Relaxed crystal structures

CsPrHgTe3 (Cmcm), relaxed in r2SCAN+rVV10:
{"group": "Cmcm", "cell": {"a": 4.588, "b": 16.669, "c": 12.018}, "sites": [["Cs", "4c", 0, 0.2513, 0.25], ["Pr", "4a", 0, 0, 0], ["Hg", "4c", 0, 0.5428, 0.25], ["Te", "4c", 0, 0.9336, 0.25], ["Te", "8f", 0, 0.3699, 0.5504]]}
